Relaxed structures from a DFT study of interstitial Li at the threading screw (c-type) dislocation in GaN (P63mc)

They can include metastable forms and reference structures, such as a clean host or a free molecule. Learned potentials proposed many of the starting structures, and made any amorphous part.

The defect in the dipole's cell (Ga336LiN336, charge -2), relaxed in r2SCAN:
673
Lattice="17.5781 -19.2567 2.5678 20.6375 19.2567 -2.5087 0 0 10.3674" pbc="T T T"
N 15.412 13.273 -1.386
N 16.976 10.527 -1.334
N 23.314 10.566 -1.302
N 24.902 13.324 -1.288
N 20.143 10.553 -1.239
N 18.56 13.31 -1.181
N 21.731 13.323 -1.156
N 23.309 16.088 -0.985
Ga 13.748 8.702 -0.913
Ga 26.522 8.721 -0.888
N 20.143 16.079 -0.939
Ga 15.357 11.44 -0.792
Ga 15.338 5.953 -0.656
Ga 24.908 5.994 -0.682
Ga 16.942 8.7 -0.679
Ga 23.325 8.731 -0.667
Ga 24.929 11.472 -0.73
Ga 20.133 8.718 -0.595
Ga 18.539 11.459 -0.612
Ga 21.733 11.471 -0.593
Ga 16.947 14.208 -0.562
Ga 18.534 5.965 -0.508
Ga 21.724 5.979 -0.515
Ga 20.137 14.211 -0.453
Ga 23.33 14.218 -0.505
Ga 23.304 3.239 -0.357
N 4.259 3.243 -0.25
Ga 16.941 3.216 -0.327
Ga 20.127 3.227 -0.282
Ga 18.547 16.957 -0.232
Ga 21.724 16.963 -0.218
Ga 12.193 0.464 0.024
Ga 15.37 0.468 -0.007
Ga 18.543 0.471 0.001
Ga 21.696 0.481 0.003
Ga 24.815 0.491 -0.023
N 32.859 3.236 0.009
N 7.498 3.234 0.055
N 9.265 0.386 0.232
Ga 2.647 2.289 0.235
Ga 23.367 -2.269 0.365
Ga 5.836 2.287 0.353
Ga 34.49 2.26 0.399
N 28.286 -3.161 0.498
Ga 13.819 -2.286 0.482
N 31.227 5.95 0.48
N 9.052 5.956 0.501
Ga 26.564 -2.263 0.599
Ga 31.318 2.351 0.723
N 29.576 3.17 0.652
N 10.618 8.708 0.697
N 29.658 8.726 0.736
Ga 24.971 -5.024 0.779
N 8.95 -3.153 0.777
N 10.737 3.221 0.803
N 7.433 -5.932 0.921
Ga 12.24 -5.028 0.908
Ga 10.633 -2.246 0.938
Ga 9.053 2.387 0.867
Ga 7.398 5.034 0.871
Ga 32.89 5.037 0.858
N 28.059 5.967 0.926
Li 29.602 0.546 1
N 12.22 5.95 0.972
N 13.79 8.701 1.042
Ga 10.649 -7.779 1.142
Ga 26.567 -7.778 1.08
Ga 8.985 7.783 1.15
N 26.485 8.733 1.068
Ga 28.158 -4.989 1.188
N 31.48 -3.241 1.158
N 15.396 11.432 1.161
N 24.901 11.496 1.226
N 5.822 -3.17 1.318
N 26.383 3.288 1.32
Ga 29.693 4.995 1.312
N 15.365 5.926 1.301
N 24.864 5.998 1.271
N 16.962 8.688 1.275
N 23.299 8.739 1.286
N 18.553 11.468 1.342
Ga 9.065 -4.99 1.364
N 13.794 3.141 1.439
Ga 10.582 5.028 1.39
N 18.54 5.939 1.446
N 21.709 5.961 1.439
N 20.131 8.714 1.358
N 21.723 11.487 1.36
N 16.98 14.227 1.394
Ga 7.48 -7.778 1.499
Ga 29.739 -7.787 1.453
N 34.561 -3.178 1.537
N 27.74 0.548 1.519
Ga 12.161 7.792 1.538
Ga 28.116 7.798 1.544
N 20.142 14.239 1.501
N 23.314 14.252 1.451
Ga 29.904 -2.266 1.638
N 16.957 3.171 1.63
N 23.279 3.204 1.597
Ga 31.362 -5.072 1.697
N 7.172 -0.377 1.664
N 20.124 3.187 1.673
Ga 13.753 10.542 1.651
Ga 26.524 10.563 1.717
N 18.556 16.996 1.724
N 21.723 17.002 1.737
Ga 5.882 -5.036 1.787
N 4.187 -0.394 1.809
Ga 26.489 5.114 1.816
Ga 15.342 7.787 1.842
Ga 24.915 7.833 1.848
Ga 7.404 -2.258 1.891
N 1.072 -0.413 1.858
N 33.138 -0.365 1.86
N 36.176 -0.415 1.926
N 15.396 0.396 1.948
N 24.829 0.424 1.926
Ga 27.928 2.323 1.874
Ga 13.746 5.03 1.87
Ga 16.952 10.526 1.899
Ga 23.329 10.569 1.93
Ga 15.376 13.249 1.852
Ga 24.933 13.316 1.94
N 12.243 0.288 1.98
N 18.554 0.421 1.956
N 21.705 0.431 1.958
Ga 18.54 7.793 1.999
Ga 21.729 7.812 2.001
Ga 20.137 10.552 1.992
Ga 18.544 13.292 2.049
Ga 12.224 2.22 2.055
Ga 16.94 5.045 2.098
Ga 23.317 5.072 2.075
Ga 21.735 13.306 2.075
Ga 4.262 -2.282 2.192
Ga 32.95 -2.263 2.163
N 30.314 -0.523 2.171
Ga 24.883 2.322 2.247
N 2.64 2.353 2.191
Ga 20.132 5.056 2.16
Ga 23.33 16.056 2.243
N 15.424 -16.023 2.313
N 18.629 -16.018 2.255
N 17.001 -2.339 2.276
N 20.183 -2.329 2.254
N 23.37 -2.329 2.323
Ga 8.812 0.346 2.308
Ga 15.369 2.29 2.318
N 5.815 2.38 2.302
Ga 20.133 16.043 2.289
N 13.829 -2.365 2.433
Ga 18.544 2.302 2.393
Ga 21.719 2.311 2.384
N 34.5 2.36 2.36
N 17.014 -13.285 2.506
N 20.221 -13.281 2.512
N 18.603 -5.075 2.482
N 21.796 -5.07 2.528
N 18.612 -10.548 2.607
N 17.008 -7.815 2.63
N 20.208 -7.81 2.615
N 15.411 -5.085 2.583
N 26.592 -2.33 2.568
Ga 2.634 0.463 2.595
Ga 5.734 0.474 2.586
N 13.807 -13.283 2.657
N 23.429 -13.287 2.69
N 15.408 -10.551 2.686
N 21.816 -10.546 2.684
N 24.99 -5.057 2.733
Ga 16.983 -0.455 2.699
Ga 20.142 -0.447 2.696
Ga 23.295 -0.436 2.711
Ga 26.497 -0.379 2.654
Ga 34.632 0.457 2.71
Ga 37.723 0.458 2.677
N 31.316 2.42 2.669
Ga 17.037 -16.973 2.809
N 13.809 -7.822 2.796
N 23.406 -7.804 2.754
Ga 13.835 -0.462 2.755
Ga 31.685 0.534 2.784
N 8.965 2.27 2.821
N 7.426 5.063 2.824
N 32.872 5.1 2.811
N 25.013 -10.552 2.916
N 12.199 -10.547 2.913
N 12.228 -5.096 2.861
N 10.677 -2.425 2.898
N 26.592 -7.81 3.035
Ga 18.6 -3.204 2.974
Ga 21.779 -3.195 3.004
Ga 4.217 3.216 2.978
Ga 15.431 -14.225 3.131
Ga 18.618 -14.219 3.063
Ga 21.8 -14.219 3.148
N 10.609 -7.778 3.099
N 28.17 -5.093 3.141
Ga 15.434 -3.215 3.066
Ga 10.717 -0.538 3.11
N 9.031 7.772 3.108
Ga 17.021 -11.47 3.24
Ga 20.205 -11.464 3.241
Ga 17.021 -5.964 3.203
Ga 20.199 -5.954 3.18
Ga 24.969 -3.161 3.163
Ga 15.43 -8.721 3.344
Ga 18.612 -8.713 3.257
Ga 21.794 -8.707 3.323
Ga 23.378 -5.943 3.307
N 9.011 -4.997 3.325
Ga 7.384 3.183 3.269
Ga 32.932 3.228 3.256
N 29.643 5.017 3.27
Ga 13.833 -11.467 3.391
Ga 23.385 -11.467 3.403
N 29.783 -7.797 3.409
Ga 13.848 -5.98 3.384
Ga 12.298 -3.245 3.365
N 10.628 4.978 3.351
Ga 24.968 -8.714 3.538
N 7.435 -7.759 3.457
N 12.204 7.759 3.496
N 28.071 7.788 3.502
Ga 12.236 -8.714 3.572
Ga 26.535 -5.963 3.602
N 31.43 -5.115 3.644
N 29.852 -2.628 3.554
N 13.79 10.534 3.607
Ga 10.647 -11.482 3.683
Ga 10.654 -5.941 3.728
N 5.848 -4.984 3.746
Ga 28.119 -3.261 3.705
Ga 8.982 5.931 3.726
Ga 31.292 5.934 3.702
N 26.489 10.56 3.673
N 27.96 2.277 3.809
N 13.794 4.99 3.827
N 26.453 5.061 3.771
N 15.375 7.769 3.798
N 24.89 7.813 3.802
N 15.382 13.302 3.804
Ga 9.064 -8.703 3.903
Ga 28.147 -8.708 3.871
N 7.432 -2.175 3.85
Ga 29.657 3.175 3.862
Ga 10.572 8.706 3.924
N 16.967 10.538 3.852
N 20.138 10.556 3.945
N 23.312 10.568 3.883
N 24.899 13.326 3.896
Ga 29.739 -5.955 4.034
Ga 9.082 -3.17 3.982
Ga 29.805 -0.71 3.982
N 12.242 2.176 4.001
Ga 10.568 3.143 3.999
N 23.296 5.046 4.029
N 18.55 7.783 3.952
N 21.72 7.8 3.954
Ga 29.704 8.71 3.964
N 18.549 13.317 4.003
N 21.725 13.326 4.029
Ga 7.481 -5.936 4.149
N 32.976 -2.257 4.116
N 4.262 -2.234 4.148
N 16.961 5.016 4.052
N 20.131 5.031 4.113
N 24.857 2.291 4.202
Ga 12.153 5.938 4.199
Ga 28.115 5.955 4.157
N 20.124 16.085 4.245
N 23.3 16.091 4.199
N 15.377 2.247 4.271
N 18.546 2.266 4.347
N 21.711 2.277 4.338
Ga 13.748 8.706 4.27
Ga 26.524 8.72 4.296
Ga 31.385 -3.323 4.408
Ga 15.345 11.457 4.391
Ga 5.902 -3.18 4.544
N 2.664 0.503 4.547
N 5.859 0.536 4.519
Ga 15.339 5.954 4.528
Ga 24.913 5.992 4.505
Ga 16.938 8.706 4.505
Ga 23.325 8.731 4.518
Ga 24.928 11.472 4.454
N 20.137 -0.485 4.65
N 26.397 -0.47 4.647
N 37.705 0.496 4.631
Ga 26.489 3.257 4.554
Ga 20.132 8.721 4.589
Ga 18.535 11.464 4.572
Ga 21.73 11.473 4.592
Ga 16.935 14.215 4.62
N 13.77 -0.513 4.711
N 16.963 -0.493 4.652
N 23.288 -0.483 4.663
N 31.375 0.466 4.734
N 34.542 0.487 4.666
Ga 13.739 3.202 4.663
Ga 18.535 5.966 4.676
Ga 21.725 5.981 4.669
Ga 20.129 14.215 4.732
Ga 23.326 14.22 4.68
N 17.041 -16.911 4.766
Ga 34.518 -3.22 4.751
Ga 28.051 0.46 4.832
Ga 23.313 3.243 4.826
N 18.587 -3.23 4.929
Ga 7.513 -0.407 4.904
N 4.26 3.245 4.934
Ga 16.944 3.216 4.857
Ga 20.132 3.226 4.902
N 18.619 -14.168 5.017
N 15.385 -3.237 5.022
N 21.787 -3.226 4.962
Ga 4.273 -0.451 5.045
Ga 18.521 16.957 4.957
Ga 21.712 16.963 4.967
N 15.425 -14.166 5.086
N 21.81 -14.163 5.101
N 20.204 -5.965 5.134
N 24.993 -3.222 5.126
Ga 1.08 -0.462 5.092
Ga 32.931 -0.494 5.137
N 10.465 -0.41 5.09
Ga 24.872 0.512 5.124
N 17.013 -11.436 5.194
N 20.213 -11.434 5.194
N 18.609 -8.702 5.21
N 17 -5.969 5.157
Ga 36.121 -0.476 5.167
Ga 12.194 0.464 5.208
Ga 15.374 0.468 5.177
Ga 18.552 0.471 5.186
Ga 21.721 0.483 5.187
N 7.499 3.234 5.239
N 32.846 3.227 5.208
N 13.813 -11.434 5.345
N 15.405 -8.703 5.297
N 21.812 -8.703 5.277
N 13.792 -5.968 5.34
N 23.409 -5.964 5.264
N 12.163 -3.212 5.328
N 23.412 -11.446 5.357
N 9.265 0.386 5.418
Ga 2.648 2.29 5.42
Ga 15.457 -16.043 5.542
Ga 18.627 -16.043 5.485
N 12.198 -8.707 5.528
N 25.011 -8.716 5.495
Ga 16.997 -2.285 5.505
Ga 20.182 -2.279 5.482
Ga 5.837 2.288 5.537
N 10.609 -11.469 5.64
N 26.607 -5.961 5.564
Ga 23.367 -2.263 5.551
Ga 34.487 2.267 5.58
Ga 17.028 -13.294 5.737
Ga 20.205 -13.291 5.742
N 10.59 -5.942 5.687
Ga 18.604 -5.035 5.712
N 28.218 -3.186 5.676
Ga 13.819 -2.285 5.665
N 9.053 5.957 5.685
N 31.234 5.956 5.661
Ga 18.613 -10.54 5.839
N 28.195 -8.723 5.829
Ga 20.203 -7.785 5.846
Ga 15.421 -5.041 5.814
Ga 21.79 -5.028 5.758
Ga 26.545 -2.243 5.759
Ga 31.287 2.205 5.833
N 29.609 3.187 5.822
Ga 13.851 -13.289 5.89
Ga 23.384 -13.298 5.918
Ga 15.43 -10.543 5.918
Ga 21.796 -10.539 5.914
N 9.021 -8.706 5.859
Ga 17.018 -7.79 5.861
N 10.62 8.709 5.881
N 29.658 8.722 5.92
Ga 13.83 -7.795 6.027
Ga 23.387 -7.782 5.983
N 29.785 -5.948 5.995
Ga 24.971 -5.013 5.962
N 8.948 -3.152 5.961
N 10.738 3.22 5.988
Ga 32.881 5.016 6.041
Ga 12.238 -10.551 6.14
Ga 24.979 -10.549 6.145
N 7.431 -5.931 6.105
Ga 12.24 -5.027 6.092
Ga 10.633 -2.246 6.122
Ga 9.054 2.386 6.051
Ga 7.399 5.035 6.055
N 28.072 5.951 6.113
N 12.221 5.951 6.156
N 13.792 8.702 6.226
Ga 10.649 -7.777 6.326
Ga 26.563 -7.779 6.265
N 31.384 -3.167 6.344
Ga 8.987 7.785 6.334
N 26.488 8.724 6.251
N 15.393 11.444 6.343
Ga 28.136 -4.996 6.375
N 24.902 11.492 6.409
Ga 9.064 -4.99 6.548
N 5.818 -3.169 6.503
N 26.474 3.177 6.503
Ga 29.718 4.988 6.496
N 15.368 5.925 6.484
N 24.894 5.959 6.458
N 16.962 8.691 6.458
N 20.135 8.71 6.542
N 23.31 8.724 6.471
N 18.554 11.468 6.525
N 21.726 11.482 6.544
Ga 29.737 -7.78 6.632
N 13.797 3.141 6.623
Ga 10.583 5.029 6.573
N 18.545 5.937 6.63
N 21.721 5.951 6.624
N 16.982 14.233 6.574
N 23.315 14.25 6.634
Ga 7.479 -7.778 6.683
N 34.525 -3.166 6.711
Ga 29.718 -2.21 6.69
Ga 12.162 7.792 6.722
Ga 28.117 7.787 6.727
N 20.143 14.239 6.685
N 7.168 -0.376 6.849
N 28.225 0.348 6.833
N 16.963 3.169 6.814
N 23.316 3.185 6.784
Ga 13.756 10.541 6.836
Ga 31.323 -5.031 6.876
N 20.139 3.182 6.857
Ga 26.525 10.557 6.9
N 18.558 16.997 6.909
N 21.725 17.001 6.92
Ga 5.88 -5.035 6.971
N 1.042 -0.411 7.045
N 4.176 -0.393 6.994
Ga 28.115 2.283 6.98
Ga 26.523 5.05 6.989
Ga 15.344 7.786 7.026
Ga 24.927 7.809 7.03
Ga 15.372 13.263 7.031
Ga 7.401 -2.257 7.075
N 32.906 -0.379 7.101
N 36.094 -0.412 7.12
N 15.402 0.395 7.132
N 18.57 0.42 7.14
N 21.748 0.426 7.141
N 24.936 0.411 7.086
Ga 13.747 5.03 7.053
Ga 16.95 10.53 7.081
Ga 23.333 10.56 7.112
Ga 24.933 13.313 7.124
N 29.51 -0.291 7.211
N 12.246 0.287 7.164
Ga 12.226 2.22 7.239
Ga 18.541 7.793 7.182
Ga 21.734 7.806 7.184
Ga 20.139 10.55 7.176
Ga 18.544 13.292 7.233
Ga 16.943 5.044 7.281
Ga 20.138 5.052 7.343
Ga 23.33 5.058 7.26
Ga 21.737 13.303 7.258
N 18.63 -16.017 7.439
Ga 4.256 -2.282 7.376
N 20.195 -2.328 7.438
Ga 32.904 -2.297 7.36
Ga 24.928 2.305 7.443
N 2.632 2.352 7.375
Ga 23.331 16.055 7.426
N 15.427 -16.02 7.498
N 17.006 -2.339 7.459
N 23.398 -2.33 7.51
Ga 8.809 0.345 7.493
Ga 15.373 2.289 7.502
N 34.467 2.348 7.536
N 5.811 2.38 7.486
Ga 20.136 16.044 7.474
N 13.831 -2.365 7.617
Ga 18.552 2.301 7.577
Ga 21.738 2.308 7.568
N 17.015 -13.284 7.691
N 20.221 -13.28 7.696
N 18.606 -5.073 7.666
N 21.803 -5.066 7.712
N 26.632 -2.383 7.735
N 13.805 -13.286 7.845
N 18.612 -10.547 7.792
N 17.009 -7.814 7.814
N 20.21 -7.807 7.799
N 15.413 -5.085 7.767
Ga 26.52 -0.47 7.848
Ga 2.616 0.462 7.778
Ga 5.727 0.474 7.77
N 31.25 2.405 7.836
N 23.43 -13.285 7.875
N 15.408 -10.551 7.871
N 21.817 -10.544 7.868
N 23.409 -7.802 7.937
N 25 -5.058 7.917
Ga 13.838 -0.462 7.938
Ga 16.992 -0.454 7.881
Ga 20.164 -0.446 7.878
Ga 23.346 -0.437 7.893
Ga 34.506 0.446 7.886
Ga 31.37 0.526 7.91
Ga 37.675 0.454 7.86
Ga 17.038 -16.971 7.994
N 13.81 -7.821 7.98
N 12.229 -5.096 8.044
N 8.963 2.269 8.005
N 7.425 5.063 8.008
N 32.855 5.078 7.996
N 12.2 -10.545 8.096
N 25.016 -10.548 8.1
N 10.678 -2.425 8.082
Ga 18.618 -14.218 8.248
N 26.6 -7.799 8.221
Ga 15.437 -3.214 8.249
Ga 18.607 -3.202 8.158
Ga 21.793 -3.191 8.189
Ga 4.212 3.214 8.161
Ga 15.43 -14.224 8.317
Ga 21.801 -14.217 8.332
N 10.609 -7.778 8.284
N 28.201 -5.073 8.336
Ga 10.718 -0.537 8.292
N 9.031 7.772 8.291
Ga 17.021 -11.469 8.425
Ga 20.206 -11.463 8.425
Ga 18.613 -8.712 8.441
Ga 17.023 -5.963 8.387
Ga 20.203 -5.951 8.363
Ga 24.995 -3.168 8.365
Ga 32.885 3.193 8.41
Ga 15.43 -8.721 8.528
Ga 21.796 -8.705 8.506
Ga 23.385 -5.942 8.491
N 9.011 -4.998 8.509
Ga 12.299 -3.245 8.548
Ga 7.382 3.182 8.452
N 10.627 4.977 8.534
N 29.631 5.009 8.462
Ga 13.832 -11.471 8.575
Ga 23.387 -11.464 8.587
N 7.435 -7.761 8.64
N 29.787 -7.796 8.59
Ga 13.849 -5.979 8.568
Ga 24.973 -8.708 8.722
N 29.925 -2.475 8.655
N 12.204 7.757 8.68
N 28.068 7.788 8.684
Ga 12.237 -8.714 8.756
Ga 26.552 -5.949 8.791
N 31.418 -5.081 8.825
N 13.793 10.529 8.792
Ga 10.65 -11.482 8.867
Ga 10.654 -5.941 8.911
N 5.849 -4.985 8.929
Ga 28.199 -3.243 8.898
N 27.918 2.268 8.934
N 26.446 5.056 8.942
Ga 8.981 5.931 8.909
Ga 31.283 5.926 8.887
N 26.49 10.56 8.856
N 7.433 -2.175 9.034
N 13.793 4.989 9.011
N 15.376 7.766 8.982
N 24.89 7.811 8.983
Ga 9.064 -8.706 9.086
Ga 28.15 -8.707 9.055
Ga 29.622 3.168 9.067
N 18.553 7.779 9.135
N 21.722 7.798 9.137
Ga 10.572 8.705 9.108
Ga 29.702 8.708 9.146
Ga 29.752 -5.965 9.227
Ga 9.082 -3.171 9.165
Ga 29.598 -0.69 9.228
N 12.24 2.176 9.184
Ga 10.567 3.143 9.181
N 16.96 5.015 9.235
N 23.294 5.041 9.213
Ga 7.481 -5.938 9.332
N 32.994 -2.257 9.304
N 4.263 -2.235 9.331
N 20.13 5.03 9.296
Ga 28.104 5.957 9.336
N 24.847 2.27 9.396
Ga 12.152 5.937 9.383
N 15.374 2.247 9.455
N 18.542 2.265 9.531
N 21.702 2.275 9.52
Ga 31.39 -3.289 9.594
Ga 5.903 -3.181 9.727
N 2.662 0.503 9.729
N 5.859 0.536 9.701
Ga 26.472 3.267 9.737
N 26.233 -0.591 9.769
N 16.956 -0.495 9.835
N 20.12 -0.488 9.829
N 23.245 -0.492 9.838
N 34.517 0.498 9.825
N 37.696 0.496 9.81
Ga 13.737 3.202 9.846
N 17.024 -16.915 9.949
Ga 34.525 -3.22 9.949
N 13.767 -0.514 9.894
N 31.249 0.385 9.867
Ga 27.76 0.501 10.011
N 18.585 -3.232 10.112
N 21.784 -3.231 10.144
Ga 7.513 -0.407 10.087
N 18.613 -14.173 10.201
N 15.384 -3.239 10.205
Ga 4.271 -0.451 10.227
N 15.416 -14.178 10.271
N 21.807 -14.165 10.285
N 16.999 -5.971 10.34
N 20.202 -5.968 10.317
N 24.998 -3.24 10.325
Ga 1.075 -0.461 10.272
Ga 32.892 -0.477 10.29
Ga 36.103 -0.468 10.34
N 10.465 -0.41 10.272
N 17.01 -11.441 10.378
N 20.211 -11.437 10.378
N 18.607 -8.705 10.394
N 23.408 -5.971 10.447
N 13.808 -11.444 10.53
N 23.412 -11.447 10.54
N 15.403 -8.708 10.481
N 21.811 -8.706 10.46
N 13.792 -5.97 10.524
N 12.163 -3.213 10.511
Ga 15.433 -16.058 10.724
Ga 18.615 -16.048 10.667
N 12.198 -8.711 10.712
N 25.014 -8.715 10.678
N 26.619 -5.956 10.749
Ga 16.996 -2.286 10.688
Ga 20.18 -2.281 10.665
N 10.607 -11.476 10.825
Ga 17.02 -13.301 10.92
Ga 20.201 -13.294 10.925
N 10.59 -5.943 10.87
Ga 18.603 -5.037 10.895
Ga 21.789 -5.031 10.94
Ga 18.61 -10.544 11.022
N 9.021 -8.708 11.042
N 28.198 -8.725 11.012
Ga 17.016 -7.793 11.045
Ga 20.202 -7.788 11.03
Ga 15.42 -5.042 10.997
Ga 13.837 -13.304 11.068
Ga 23.382 -13.299 11.101
Ga 15.425 -10.549 11.1
Ga 21.795 -10.542 11.098
Ga 13.829 -7.798 11.21
Ga 23.386 -7.786 11.167
N 29.801 -5.958 11.183
Ga 12.236 -10.556 11.323
Ga 24.98 -10.549 11.328
